Relaxed structures: amorphous SiO2/HfO2 with an oxide layer of 50% Ac and 50% Al

Each slab has the added oxide between SiO2 below and HfO2 above. Learned potentials melted, quenched and relaxed it. DFT then relaxed only its middle, for up to 12 steps.

A slab (Ac4Al4Hf24O108Si24), relaxed in r2SCAN:
164
Lattice="10.5 0 0 0 10.5 0 0 0 29" pbc="T T F"
O 4.413 2.258 5.101
O 3.94 5.146 5.151
O 2.058 3.404 5.29
O 4.41 7.723 5.405
O 5.436 10.142 5.492
O 2.868 0.084 5.562
Si 3.628 3.621 5.635
O 1.858 6.798 5.56
O 9.622 7.086 5.609
Si 4.308 0.776 5.849
O 0.536 1.276 5.798
O 7.02 7.79 5.767
Si 3.434 6.524 5.887
O 0.703 9.109 5.979
O 10.113 3.799 6.13
Si 5.616 8.594 6.056
Si 0.883 2.815 6.219
O 7.891 5.193 6.24
Si 0.564 7.515 6.237
Si 1.424 10.497 6.298
Si 8.194 6.815 6.36
Si 8.693 3.921 6.904
O 8.135 2.381 6.952
O 3.928 3.719 7.224
O 4.317 1.161 7.441
O 3.536 6.479 7.497
O 1.507 2.741 7.735
O 5.439 8.671 7.673
O 0.491 7.145 7.833
O 1.609 0.13 7.92
O 8.406 7.182 7.941
O 6.822 0.281 7.969
Si 7.302 1.797 8.235
Si 4.563 2.6 8.178
O 6.127 2.892 8.276
O 8.848 4.271 8.464
Si 1.221 1.483 8.722
Si 6.03 9.64 8.823
O 10.118 1.366 8.922
Si 3.488 5.682 8.887
Si 9.74 7.282 8.879
O 2.159 5.285 9.569
O 4.875 5.494 9.566
O 4.071 2.575 9.707
O 9.732 8.645 9.746
O 4.953 10.372 9.741
O 7.782 1.934 9.758
O 7.194 9.137 9.892
Si 8.879 4.617 10.037
O 9.785 6.029 9.997
O 1.72 1.728 10.22
Si 9.294 1.747 10.257
O 9.735 3.288 10.699
Si 8.598 9.343 10.709
O 7.578 4.805 10.893
Si 3.122 2.071 10.953
O 9.158 0.355 11.117
Si 4.771 10.164 11.347
O 4.327 8.598 11.362
O 3.555 0.706 11.674
Ac 5.366 4.597 11.727
O 3.145 3.305 11.951
Ac 1.257 4.948 11.994
O 8.509 8.529 12.113
O 3.566 6.241 12.331
O 5.908 10.492 12.399
Si 4.003 7.733 12.686
O 2.832 8.691 13.384
O 0.143 3.644 13.472
O 0.146 9.245 13.455
Si 9.083 8.737 13.613
O 5.299 7.733 13.671
O 0.973 6.745 13.751
Si 1.387 8.308 13.949
O 5.497 4.865 14.374
O 9.146 7.391 14.588
O 8.095 9.579 14.582
Ac 5.666 10.42 14.763
O 5.915 2.269 15
Al 5.258 6.531 14.991
Ac 9.745 3.076 15.395
Al 0.143 6.744 15.447
Si 5.988 3.775 15.536
O 1.372 8.264 15.594
O 3.829 6.941 15.806
O 7.521 4.198 16.005
O 6.697 6.84 15.972
O 0.34 5.181 16.226
Hf 8.105 8.179 16.331
O 10.465 0.982 16.386
Al 2.874 8.111 16.562
O 3.583 9.737 16.792
O 5.268 4.209 16.948
O 6.958 9.822 16.892
O 9.896 7.363 17.03
Hf 6.877 5.352 17.699
O 2.316 7.247 18.066
Hf 0.031 0.742 18.25
O 1.909 1.868 18.209
O 8.672 1.902 18.224
Hf 0.147 5.707 18.197
O 7.679 7.323 18.169
O 5.282 1.258 18.34
O 8.844 4.811 18.251
Hf 3.363 0.372 18.439
O 1.959 4.796 18.42
O 5.104 6.391 18.441
Hf 7.226 0.402 18.552
O 9.09 9.801 18.747
Al 3.483 5.673 18.768
O 1.466 9.876 18.837
O 6.792 4.061 19.387
O 3.822 9.266 19.621
Hf 1.851 3.172 19.747
Hf 8.771 3.247 19.728
O 3.817 4.132 19.723
Hf 8.555 8.129 19.747
Hf 5.283 2.777 19.783
Hf 5.365 7.867 19.801
Hf 1.962 8.232 19.777
O 6.779 9.357 19.778
O 0.068 4.263 19.875
O 0.023 7.23 19.91
O 0.016 1.754 20.171
O 3.483 1.61 20.264
O 7.073 1.66 20.288
O 3.457 6.794 20.298
O 7.038 6.836 20.405
O 1.77 2.815 21.899
O 5.271 2.813 21.896
O 8.772 2.813 21.897
O 1.77 8.066 21.906
O 5.27 8.064 21.901
O 8.775 8.063 21.904
O 1.773 0.288 22.096
O 5.273 0.287 22.093
O 8.777 0.286 22.096
O 1.773 5.54 22.099
O 5.271 5.539 22.097
O 8.774 5.538 22.096
Hf 0.024 1.403 22.383
Hf 3.523 1.403 22.381
Hf 7.025 1.401 22.381
Hf 0.023 6.654 22.39
Hf 3.522 6.654 22.389
Hf 7.024 6.652 22.387
Hf 1.772 4.066 23.485
Hf 5.272 4.064 23.482
Hf 8.773 4.064 23.483
Hf 1.773 9.319 23.489
Hf 5.273 9.317 23.485
Hf 8.775 9.316 23.487
O 0.02 2.77 23.855
O 3.525 2.772 23.852
O 7.023 2.772 23.85
O 0.023 5.211 23.913
O 3.521 5.212 23.912
O 7.023 5.212 23.91
O 0.021 8.021 23.865
O 3.528 8.023 23.861
O 7.02 8.024 23.856
O 0.025 10.463 23.912
O 3.522 10.465 23.909
O 7.024 10.464 23.908

A slab (Ac4Al4Hf24O108Si24), relaxed in r2SCAN:
164
Lattice="10.5 0 0 0 10.5 0 0 0 29" pbc="T T F"
O 0.461 9.756 5.079
O 0.655 1.933 5.184
O 9.621 7.134 5.274
O 3.019 0.403 5.511
O 9.746 4.379 5.578
Si 1.363 0.512 5.688
Si 9.87 8.713 5.772
O 8.379 9.39 5.762
Si 10.28 2.947 6.169
Si 9.252 5.818 6.222
O 5.738 10.232 6.191
O 7.651 5.815 6.627
O 3.642 8.702 6.629
Si 4.124 10.233 6.569
O 8.962 2.128 6.707
O 4.944 6.432 6.705
Si 7.14 9.61 6.819
O 2.16 6.698 7.168
O 0.056 8.493 7.225
O 1.25 0.537 7.304
Si 3.674 7.267 7.34
Si 6.43 6.566 7.42
O 0.745 3.134 7.484
O 6.796 8.162 7.483
O 10.139 5.967 7.578
Si 0.728 7.141 7.82
O 7.773 0.113 7.933
O 4.055 0.388 8.062
Si 8.644 1.46 8.159
Si 0.999 1.764 8.341
O 6.143 5.999 8.941
O 3.961 7.389 8.935
O 10.077 1.178 8.957
O 7.921 2.449 9.201
O 2.25 1.89 9.301
O 1.104 7.121 9.411
Si 3.173 0.507 9.474
O 2.186 9.783 9.65
Si 4.991 6.704 9.951
Ac 0.059 9.302 10.459
O 4.016 0.804 10.831
Si 7.598 2.232 10.797
Si 2.04 6.521 10.771
O 5.924 7.643 10.842
O 6.003 2.393 10.857
O 1.542 4.992 10.923
O 3.729 6.148 10.88
O 8.178 0.684 11.116
O 3.618 3.332 11.631
Si 4.637 2.063 11.668
O 8.266 3.29 11.805
O 1.507 7.633 11.795
O 1.074 2.732 12.041
Si 2.14 3.954 12.054
O 0.713 0.126 12.2
O 6.239 9.859 12.174
Si 5.619 8.376 12.285
O 8.64 8.729 12.322
Si 7.805 10.161 12.363
O 4.097 8.289 12.635
Si 1.033 1.468 13.037
O 8.393 5.663 13.003
O 5.077 1.728 13.199
Si 7.961 4.119 13.214
O 6.433 7.519 13.405
O 6.294 4.024 13.454
O 2.222 4.68 13.479
Al 8.178 7.323 13.463
O 8.084 0.435 13.725
Ac 2.223 9.186 13.759
O 2.338 1.249 13.951
Ac 4.465 5.904 14.095
O 10.383 1.711 14.17
Si 5.485 2.83 14.352
O 8.556 3.395 14.494
Si 9.362 0.566 14.723
O 10.18 9.681 14.757
O 4.19 3.588 14.915
O 8.58 7.5 15.217
O 3.584 7.792 15.263
O 6.307 2.325 15.617
O 1.09 7.738 15.588
Ac 1.937 3.324 15.718
Al 10.017 8.398 15.97
O 6.032 5.71 16.098
O 8.818 0.951 16.166
Al 7.68 6.32 16.296
O 2.485 5.683 16.417
Si 2.479 7.329 16.354
Hf 8.064 2.984 16.455
O 8.871 5.015 16.451
O 10.023 9.034 17.573
O 2.766 8.047 17.75
O 3.636 3.603 17.769
O 0.645 4.02 17.944
Hf 5.279 4.785 17.891
O 9.241 2.534 18.017
O 7.759 6.857 17.963
O 7.053 1.583 18.082
O 7.259 4.187 18.082
O 7.242 9.568 18.137
O 3.615 0.818 18.224
Hf 9 0.255 18.283
O 0.589 0.904 18.299
O 0.351 6.538 18.274
Hf 5.581 0.253 18.473
Hf 9.224 5.336 18.485
Hf 2.065 5.359 18.582
O 4.019 6.082 18.567
Al 2.075 0.207 18.928
O 5.24 9.157 19.549
Hf 0.26 2.661 19.55
Hf 7.308 8.038 19.61
Hf 0.206 8.111 19.627
Hf 3.739 2.655 19.686
Hf 7.441 2.84 19.683
O 5.446 3.802 19.679
Hf 3.788 7.786 19.672
O 1.96 9.214 19.783
O 9.087 9.287 19.877
O 2.128 3.889 19.952
O 9.163 4.02 20.017
O 5.541 1.338 20.13
O 8.997 1.387 20.13
O 9.025 6.721 20.109
O 2.075 1.431 20.2
O 2.028 6.667 20.168
O 5.707 6.801 20.163
O 0.31 2.588 21.797
O 3.807 2.589 21.794
O 7.308 2.59 21.795
O 0.312 7.841 21.791
O 3.81 7.84 21.792
O 7.312 7.841 21.791
O 0.309 0.061 21.991
O 3.809 0.062 21.987
O 7.311 0.064 21.989
O 0.306 5.313 21.991
O 3.81 5.313 21.99
O 7.307 5.312 21.989
Hf 2.059 1.176 22.279
Hf 5.56 1.177 22.276
Hf 9.061 1.178 22.28
Hf 2.058 6.426 22.275
Hf 5.559 6.428 22.276
Hf 9.057 6.426 22.277
Hf 0.308 3.84 23.381
Hf 3.808 3.84 23.379
Hf 7.306 3.84 23.379
Hf 0.309 9.088 23.378
Hf 3.809 9.091 23.377
Hf 7.31 9.091 23.377
O 5.558 2.544 23.749
O 2.058 7.795 23.746
O 5.561 7.796 23.747
O 9.059 7.795 23.748
O 2.059 2.545 23.752
O 9.06 2.546 23.752
O 2.058 4.986 23.802
O 5.558 4.986 23.804
O 9.055 4.986 23.805
O 2.06 10.236 23.805
O 5.558 10.236 23.801
O 9.058 10.237 23.806

A slab (Ac4Al4Hf24O108Si24), relaxed in r2SCAN:
164
Lattice="10.5 0 0 0 10.5 0 0 0 29" pbc="T T F"
O 3.448 8.718 5.045
O 0.634 7.739 5.2
O 6.03 9.548 5.175
O 8.596 8.468 5.533
O 4.009 0.845 5.641
O 7.993 0.663 5.806
Si 2.166 7.961 5.771
Si 4.506 9.771 5.756
O 9.42 3.087 5.925
Si 7.485 9.611 5.947
O 9.349 5.873 6.016
O 2.666 6.396 5.997
O 3.148 3.468 6.109
Si 9.773 7.464 6.089
O 10.472 0.589 6.191
Si 9.185 1.55 6.484
Si 3.411 1.947 6.704
Si 9.834 4.478 6.73
Si 2.521 4.906 6.705
O 0.948 4.583 6.879
O 1.863 9.152 6.885
Si 1.078 0.036 7.246
O 2.069 1.305 7.362
O 4.611 9.432 7.354
O 7.209 9.273 7.51
O 10.144 7.732 7.666
O 4.399 2.02 8.001
O 8.902 1.745 8.085
O 3.348 5.159 8.062
O 9.188 4.302 8.219
Si 5.838 8.989 8.308
O 0.243 10.16 8.586
O 5.655 7.423 8.697
Si 10.242 8.636 8.994
Si 2.695 4.883 9.528
Si 8.898 1.993 9.649
Si 3.975 2.206 9.6
Si 10.076 4.438 9.643
O 1.057 5.124 9.636
O 8.754 8.701 9.64
O 6.333 9.868 9.658
O 2.783 3.299 9.769
O 0.773 7.872 9.967
O 7.592 2.825 10.06
O 10.181 2.869 10.097
Si 5.175 6.667 10.108
O 3.483 0.811 10.216
O 6.456 5.649 10.249
O 3.735 5.861 10.315
Si 7.786 9.744 10.4
O 8.839 0.595 10.543
O 5.13 2.912 10.502
O 9.093 5.182 10.702
Si 6.524 2.738 11.271
Si 7.633 5.47 11.317
O 5.14 7.684 11.331
O 2.481 9.205 11.425
Si 1.131 8.324 11.503
Si 2.692 0.336 11.596
O 1.232 1.032 11.625
O 7.563 9.327 11.919
O 10.37 9.165 12
Al 10.211 0.385 12.076
O 6.646 1.518 12.22
O 6.997 4.147 12.232
O 7.863 6.705 12.312
O 1.328 7.027 12.482
O 3.577 0.608 12.89
Al 4.862 7.299 12.994
Si 7.633 8.153 13.01
O 5.169 5.646 13.37
O 9.396 0.78 13.498
O 6.171 8.215 13.762
Si 6.231 4.592 13.927
O 3.422 7.707 13.901
Si 2.008 6.837 13.964
Ac 5.492 0.852 14.165
O 8.688 8.431 14.189
O 1.972 5.283 14.389
O 5.473 3.329 14.561
O 7.457 5.236 14.726
Al 9 10.13 14.687
O 1.321 7.609 15.228
Ac 9.941 5.275 15.341
O 7.426 10.432 15.508
Hf 3.06 8.625 15.969
O 4.712 9.87 16.121
Ac 6.754 7.722 16.218
O 2.169 10.366 16.202
O 9.836 10.421 16.204
Ac 3.175 4.066 16.304
O 4.254 6.936 16.458
O 0.827 3.857 16.684
O 8.993 6.901 16.744
O 8.86 2.621 16.765
Hf 8.231 0.769 17.226
Al 0.769 10.489 17.152
O 6.308 1.268 17.927
O 3.152 8.639 18.017
Hf 4.537 0.14 18.065
O 0.774 1.494 18.127
O 3.501 1.921 18.14
O 6.101 5.838 18.063
Hf 10.061 3.237 18.229
O 0.61 9.017 18.19
O 5.632 8.73 18.331
O 8.275 9.222 18.272
O 3.09 5.222 18.387
O 0.035 5.534 18.47
Hf 4.373 6.936 18.543
Hf 9.72 7.524 18.463
O 8.773 1.408 19.109
O 8.338 3.892 19.289
Hf 2.062 1.625 19.695
Hf 7.057 5.356 19.72
Hf 1.633 5.537 19.726
Hf 7.038 2.043 19.77
O 8.256 7.073 19.752
Hf 6.984 8.78 19.776
Hf 1.972 8.901 19.775
O 3.335 10.475 19.765
O 1.013 3.513 20.013
O 3.006 7.117 20.054
O 6.137 0.167 20.233
O 0.528 7.299 20.22
O 0.854 0.119 20.337
O 5.898 3.681 20.256
O 5.759 7.105 20.287
O 1.855 1.902 21.898
O 7.105 1.892 21.899
O 1.858 5.39 21.893
O 7.107 5.394 21.896
O 1.857 8.893 21.897
O 7.108 8.888 21.898
O 4.58 1.891 22.092
O 9.828 1.896 22.089
O 4.582 5.391 22.089
O 9.831 5.394 22.086
O 4.582 8.89 22.089
O 9.833 8.897 22.092
Hf 0.446 0.147 22.382
Hf 5.697 0.141 22.383
Hf 0.449 3.645 22.379
Hf 5.697 3.643 22.382
Hf 0.449 7.143 22.377
Hf 5.7 7.141 22.382
Hf 3.112 1.893 23.48
Hf 8.362 1.893 23.482
Hf 3.113 5.391 23.478
Hf 8.365 5.392 23.479
Hf 3.113 8.89 23.48
Hf 8.363 8.891 23.481
O 1.821 7.142 23.849
O 1.819 0.149 23.851
O 4.259 0.14 23.905
O 7.069 0.142 23.852
O 9.51 0.144 23.907
O 1.82 3.649 23.855
O 4.262 3.642 23.906
O 7.072 3.646 23.852
O 9.513 3.644 23.905
O 4.262 7.141 23.906
O 7.072 7.143 23.856
O 9.513 7.142 23.902

A slab (Ac4Al4Hf24O108Si24), relaxed in r2SCAN:
164
Lattice="10.5 0 0 0 10.5 0 0 0 29" pbc="T T F"
O 0.962 0.732 5.235
O 6.463 9.793 5.182
O 8.982 10.395 5.242
O 8.366 7.775 5.42
O 3.79 0.089 5.463
O 9.45 2.54 5.483
O 7.145 3.904 5.562
Si 9.97 1.032 5.843
O 9.337 5.275 5.793
Si 7.912 9.303 5.761
O 4.889 5.607 5.866
O 4.597 8.189 5.91
Si 5.062 9.721 6.02
Si 2.286 0.317 6.099
O 4.737 3.018 6.106
Si 8.681 3.822 6.13
Si 5.747 4.28 6.297
Si 9.066 6.73 6.474
Si 4.341 6.861 6.771
O 0.046 7.358 6.804
O 1.889 9.407 6.811
O 2.49 1.681 6.973
O 2.732 6.909 7.116
Si 3.699 2.698 7.295
Si 1.471 7.931 7.368
O 7.829 9.237 7.394
O 9.979 0.842 7.459
O 5.452 10.163 7.559
O 8.011 6.479 7.734
O 8.748 3.639 7.75
O 3.157 4.156 7.836
O 6.177 4.528 7.848
O 5.326 6.929 8.08
Si 6.807 9.943 8.449
O 4.516 2.015 8.514
O 0.675 4.201 8.474
Si 6.609 5.971 8.455
O 7.66 0.776 8.882
Si 9.277 0.812 8.882
O 1.336 8.363 8.891
Si 9.753 3.692 9.024
Si 2.165 4.459 9.101
O 9.694 2.172 9.686
O 9.777 10.002 9.749
O 6.37 9.202 9.811
O 1.677 5.82 9.869
O 7.005 6.004 9.973
Si 0.299 8.726 10.026
Si 4.082 2.352 10.158
O 2.951 3.564 10.194
O 9.559 4.773 10.21
O 10.018 7.353 10.321
Si 0.189 5.895 10.628
O 3.857 8.931 10.891
O 3.255 1.206 10.954
O 5.398 2.757 11.041
Si 5.482 8.96 11.21
O 1.158 9.214 11.277
Si 6.852 6.335 11.555
O 5.669 7.412 11.664
Si 2.621 8.858 11.929
O 6.444 4.917 12.155
O 0.537 5.64 12.16
Ac 9.228 0.711 12.293
O 0.9 1.425 12.326
Si 6.265 3.332 12.325
O 8.125 6.946 12.296
O 5.941 9.983 12.346
Si 2.488 1.201 12.459
O 7.688 2.542 12.525
O 2.479 7.442 12.689
O 2.782 10.086 12.973
Si 1.196 6.625 13.305
O 3.309 1.942 13.586
O 10.494 7.634 13.646
O 5.635 3.271 13.821
Al 8.911 6.914 13.823
Ac 4.828 0.263 14.508
O 1.61 5.657 14.486
O 8.752 0.586 14.649
O 8.552 5.375 14.676
Ac 8.081 3.026 15.243
Al 4.866 3.797 15.325
O 8.424 7.875 15.266
O 3.234 3.911 15.845
O 0.073 2.925 15.87
Hf 1.343 4.425 15.995
O 5.624 2.272 16.078
Hf 8.56 9.762 16.072
O 5.869 5.013 16.224
O 6.58 9.649 16.173
Hf 8.343 6.213 16.518
O 3.991 9.775 16.53
O 10.371 5.752 16.686
O 10.268 9.614 17.138
O 8.276 4.34 17.541
O 6.759 7.187 17.613
Hf 5.377 9.06 17.627
O 8.27 0.688 17.666
O 2.947 1.592 17.85
Ac 0.242 1.499 17.899
Hf 4.891 2.128 17.901
O 4.139 7.317 17.951
Hf 5.315 5.694 18.062
O 9.231 7.34 18.083
O 4.285 3.994 18.295
O 1.291 4.384 18.267
Al 0.065 5.771 18.455
O 5.421 0.36 18.647
Al 0.062 8.665 18.616
O 1.077 7.142 18.892
O 6.595 2.522 19.124
O 1.543 9.609 19.117
Hf 7.439 0.64 19.45
O 6.852 9.125 19.401
Hf 7.992 3.925 19.49
Hf 2.896 7.53 19.54
Hf 7.853 7.471 19.53
Hf 2.941 0.438 19.565
Hf 2.708 3.648 19.579
O 6.698 5.586 19.597
O 1.527 2.018 19.902
O 9.056 2.148 19.893
O 9.47 5.477 19.894
O 3.68 5.702 19.985
O 9.409 9 19.975
O 4.007 9.149 20.006
O 4.105 2.165 20.084
O 2.841 0.398 21.646
O 8.094 0.404 21.632
O 8.094 3.9 21.632
O 2.844 7.386 21.646
O 8.096 7.398 21.63
O 2.841 3.888 21.653
O 0.118 0.4 21.842
O 5.364 0.4 21.83
O 0.119 3.898 21.845
O 5.366 3.898 21.835
O 0.122 7.401 21.837
O 5.367 7.396 21.826
Hf 4.246 2.148 22.132
Hf 9.503 2.15 22.124
Hf 4.249 5.646 22.131
Hf 9.504 5.65 22.12
Hf 4.251 9.146 22.123
Hf 9.506 9.15 22.121
Hf 1.586 0.396 23.233
Hf 6.835 0.401 23.215
Hf 1.584 3.895 23.237
Hf 6.838 3.9 23.217
Hf 1.586 7.395 23.231
Hf 6.837 7.399 23.212
O 2.877 2.14 23.61
O 8.125 2.154 23.589
O 2.877 5.645 23.605
O 8.126 5.654 23.584
O 2.878 9.141 23.594
O 5.686 9.15 23.645
O 8.125 9.151 23.582
O 0.434 2.147 23.661
O 5.686 2.15 23.651
O 0.434 5.65 23.657
O 5.686 5.653 23.651
O 0.435 9.148 23.658

A slab (Ac4Al4Hf24O108Si24), relaxed in r2SCAN:
164
Lattice="10.5 0 0 0 10.5 0 0 0 29" pbc="T T F"
O 3.967 4.629 5.07
O 3.258 1.998 5.305
O 1.226 3.705 5.361
O 4.621 7.228 5.403
Si 2.859 3.557 5.665
O 6.643 5.344 5.733
Si 5.016 5.669 5.817
O 9.648 1.973 6.133
O 9.304 4.615 6.113
O 6.356 9.007 6.067
O 3.869 9.921 6.122
O 8.404 7.239 6.171
Si 10.417 3.417 6.343
Si 4.815 8.59 6.337
O 8.76 9.915 6.294
Si 8.084 5.656 6.497
Si 3.644 0.997 6.552
Si 7.81 8.662 6.699
Si 8.967 0.831 7.082
O 5.014 1.647 7.14
O 2.965 3.715 7.276
O 4.716 5.544 7.394
O 7.546 1.38 7.64
O 2.458 1.23 7.694
O 0.539 3.223 7.862
O 4.599 8.04 7.866
O 2.336 6.853 8.05
O 8.011 5.58 8.126
Si 2.073 2.758 8.228
Si 6.07 1.26 8.287
Si 3.93 6.607 8.292
O 7.625 8.585 8.332
O 9.85 0.458 8.376
O 5.637 10.237 8.656
O 10.43 6.488 8.85
O 0.984 8.976 8.942
Si 1.216 7.385 9.101
Si 9.058 5.791 9.353
Si 6.826 9.459 9.458
O 6.035 2.211 9.615
Si 0.001 10.079 9.576
O 2.338 2.78 9.816
O 4.153 6.504 9.915
O 9.196 4.316 9.983
O 7.56 0.257 10.138
O 1.006 0.52 10.423
O 8.663 6.737 10.601
O 1.71 7.087 10.637
O 9.515 9.228 10.566
O 6.833 8.483 10.753
Si 6.889 1.546 10.859
Si 1.854 1.757 10.984
Si 3.288 7.257 11.107
Si 8.41 8.201 11.212
O 3.603 8.82 11.32
O 8.146 2.371 11.422
Si 8.498 3.967 11.42
O 7.136 4.718 11.707
O 3.154 1.132 11.809
O 5.826 1.062 11.978
O 0.924 2.482 12.02
O 9.684 4.347 12.488
O 3.404 6.497 12.521
Al 2.884 9.799 12.579
O 8.505 8.171 12.797
Si 4.523 1.347 12.9
Si 0.312 3.39 13.192
Ac 5.699 5.706 13.166
O 1.422 9.228 13.248
Ac 1.065 6.767 13.608
O 4.04 0.027 13.743
O 4.728 2.728 13.666
O 1.438 4.246 13.897
O 9.979 2.339 14.155
Al 8.132 8.194 14.513
O 7.425 2.65 14.93
O 7.013 6.966 14.911
O 7.617 9.769 15.112
O 9.316 4.612 15.221
O 9.687 7.733 15.209
Al 5.679 2.891 15.257
Si 8.921 3.039 15.258
O 5.926 4.746 15.252
Ac 0.1 10.407 15.291
O 2.04 1.317 15.441
O 5.521 1.032 15.751
O 1.237 6.004 15.89
O 2.048 9.116 16.049
O 5.078 9.109 16.11
Si 6.356 10.155 16.071
Hf 3.467 0.163 16.17
Al 6.689 5.916 16.297
O 4.434 3.311 16.46
Ac 1.948 3.577 16.485
Hf 9.914 6.087 16.503
O 9.464 2.394 16.668
O 7.899 5.2 17.417
O 6.766 10.055 17.648
O 6.264 6.961 17.667
O 0.273 10.173 17.706
O 3.401 1.537 17.862
O 10.424 4.63 18.047
Hf 1.629 8.501 17.994
O 3.404 9.681 18.026
O 3.387 7.219 18.068
O 10.412 7.317 18.051
Hf 5.082 8.51 18.247
O 6.814 2.397 18.254
Hf 4.783 3.07 18.41
Hf 8.64 3.311 18.378
O 3.021 4.226 18.643
O 5.407 4.736 19.372
Hf 6.957 0.539 19.483
Hf 6.982 6.008 19.465
Hf 10.392 0.256 19.61
Hf 3.234 0.49 19.628
Hf 3.526 5.889 19.554
Hf 10.214 5.983 19.617
O 5.278 9.868 19.728
O 8.573 9.961 19.737
O 8.951 1.933 19.801
O 1.605 9.519 19.789
O 8.52 4.644 19.863
O 1.572 1.644 20.012
O 4.934 1.854 20.048
O 1.631 6.695 19.993
O 5.212 7.198 20.007
O 8.608 7.151 20.034
O 3.391 0.681 21.689
O 6.888 0.683 21.687
O 10.386 0.68 21.684
O 3.391 5.931 21.687
O 6.884 5.931 21.689
O 10.389 5.93 21.684
O 3.392 3.208 21.88
O 6.885 3.209 21.881
O 10.39 3.206 21.879
O 3.391 8.457 21.88
O 6.887 8.459 21.879
O 10.389 8.458 21.879
Hf 1.641 2.092 22.167
Hf 5.138 2.09 22.171
Hf 8.638 2.092 22.169
Hf 1.639 7.343 22.166
Hf 5.139 7.341 22.17
Hf 8.638 7.343 22.168
Hf 3.391 4.677 23.271
Hf 6.888 4.677 23.273
Hf 10.39 4.678 23.268
Hf 3.391 9.927 23.271
Hf 6.89 9.928 23.271
Hf 10.39 9.93 23.268
O 1.635 0.723 23.641
O 5.143 0.721 23.647
O 8.641 0.722 23.643
O 1.636 5.971 23.637
O 5.139 5.97 23.645
O 8.641 5.969 23.638
O 1.642 3.53 23.694
O 5.137 3.527 23.702
O 8.638 3.528 23.695
O 1.642 8.782 23.692
O 5.14 8.778 23.698
O 8.638 8.78 23.694

A slab (Ac4Al4Hf24O108Si24), relaxed in r2SCAN:
164
Lattice="10.5 0 0 0 10.5 0 0 0 30" pbc="T T F"
O 2.502 4.258 5.472
O 5.231 5.897 5.694
O 10.445 3.09 5.891
Si 3.899 4.96 6.122
O 7.493 2.953 6.316
O 4.702 3.563 6.449
O 7.966 6.501 6.351
Si 1.437 3.488 6.485
Si 9.06 3.06 6.831
Si 6.396 6.218 6.838
O 0.376 6.528 6.864
O 2.119 2.193 7.149
O 3.147 6.063 7.095
Si 6.14 3.351 7.199
Si 9.309 6.097 7.234
O 9.16 4.525 7.475
O 5.918 7.503 7.694
O 1.319 4.409 7.845
O 6.425 4.864 7.776
Si 1.668 5.991 7.785
O 9.197 1.808 7.864
O 5.834 2.175 8.268
O 5.696 10.062 8.433
O 3.481 0.656 8.514
Si 2.323 1.757 8.702
O 9.209 6.753 8.682
Si 5.029 0.92 8.933
Si 6.169 8.598 8.854
O 7.749 8.847 9.045
O 0.892 1.212 9.223
Si 9.854 1.72 9.347
O 1.892 6.64 9.264
Si 8.767 7.815 9.756
O 2.916 2.743 9.854
O 9.622 3.142 10.03
O 5.554 8.044 10.255
O 9.326 0.605 10.418
O 9.992 8.599 10.435
O 5.021 1.258 10.521
O 0.323 5.238 10.814
Si 1.593 6.223 10.827
O 7.912 6.974 10.866
Si 3.85 2.237 11.115
O 3.051 5.629 11.147
Si 10.019 9.962 11.344
Si 9.943 3.981 11.376
Si 6.415 7.248 11.366
O 4.519 3.583 11.694
O 5.655 5.931 11.851
O 1.016 10.184 11.922
Si 4.234 5.131 12.082
O 1.255 7.248 12.086
O 2.995 1.382 12.186
O 8.637 4.321 12.228
O 0.466 3.106 12.338
O 3.647 9.306 12.333
O 8.959 9.747 12.582
Si 2.484 10.39 12.639
O 6.679 8.296 12.651
O 9.329 7.3 13.368
Si 8.255 8.548 13.4
Al 5.026 9.18 13.396
Si 0.459 6.912 13.478
O 3.867 5.321 13.62
O 0.517 5.314 13.7
O 5.606 0.246 13.81
Si 0.726 3.699 13.827
O 5.085 2.868 14.165
Ac 7.562 4.236 14.281
O 2.297 10.322 14.262
O 2.131 3.318 14.466
Al 3.749 3.904 14.649
Si 5.311 1.416 14.848
O 10.014 3.304 14.847
O 4.893 8.117 14.756
O 0.936 7.508 14.901
O 7.831 8.824 14.907
O 7.277 6.362 15.33
O 6.645 1.794 15.736
Al 6.372 7.93 15.725
Si 2.591 0.271 15.801
O 4.013 1.083 15.803
O 4.22 4.617 16.142
O 1.315 1.17 16.246
Ac 3.262 6.879 16.279
Ac 9.422 7.062 16.477
O 6.3 9.606 16.811
Hf 10.253 3.498 16.877
O 8.707 4.636 16.884
O 2.58 9.544 16.905
O 9.319 1.65 16.985
Al 0.032 0.4 17.098
O 9.224 9.663 17.143
Hf 7.519 0.703 17.169
O 5.626 7.217 17.227
O 1.176 4.924 17.291
Ac 5.832 4.336 17.852
O 7.157 2.242 18.451
O 3.752 5.446 18.582
Hf 5.763 8.785 18.591
O 0.62 2.777 18.669
O 3.809 2.784 18.654
O 0.3 7.846 18.69
O 7.761 7.772 18.723
O 3.79 7.958 18.742
O 0.555 10.495 18.741
Hf 2.27 4.077 18.891
Hf 2.442 9.461 19.116
O 7.319 10.298 19.148
Hf 9.238 9.278 19.235
O 4.367 10.381 19.207
O 9.244 5.612 20.028
O 5.894 5.537 20.056
Hf 3.949 1.605 20.243
Hf 3.973 6.602 20.224
Hf 0.483 1.564 20.29
Hf 7.642 1.616 20.306
O 2.027 5.528 20.328
Hf 0.386 6.678 20.339
Hf 7.548 6.597 20.371
O 9.328 0.319 20.517
O 2.235 0.408 20.494
O 5.737 8.026 20.647
O 2.238 2.89 20.745
O 2.211 8.107 20.724
O 5.764 2.416 20.787
O 9.217 2.78 20.773
O 9.253 8.061 20.86
O 0.482 1.628 22.422
O 3.98 1.628 22.422
O 7.482 1.631 22.421
O 0.483 6.879 22.424
O 3.981 6.879 22.425
O 7.485 6.88 22.424
O 0.488 4.156 22.619
O 3.986 4.155 22.618
O 7.487 4.157 22.616
O 0.486 9.404 22.618
O 3.986 9.404 22.618
O 7.486 9.405 22.616
Hf 2.236 3.04 22.908
Hf 5.737 3.041 22.906
Hf 9.236 3.042 22.906
Hf 2.235 8.291 22.91
Hf 5.736 8.292 22.907
Hf 9.236 8.292 22.908
Hf 0.486 0.377 24.006
Hf 3.987 0.377 24.007
Hf 7.487 0.378 24.005
Hf 0.488 5.627 24.009
Hf 3.988 5.625 24.009
Hf 7.488 5.626 24.008
O 2.232 1.67 24.381
O 5.733 1.671 24.377
O 9.233 1.671 24.378
O 2.239 4.478 24.433
O 5.739 4.48 24.432
O 9.237 4.48 24.432
O 2.233 6.92 24.384
O 5.734 6.921 24.38
O 9.236 6.921 24.382
O 2.237 9.729 24.432
O 5.738 9.73 24.431
O 9.236 9.73 24.432
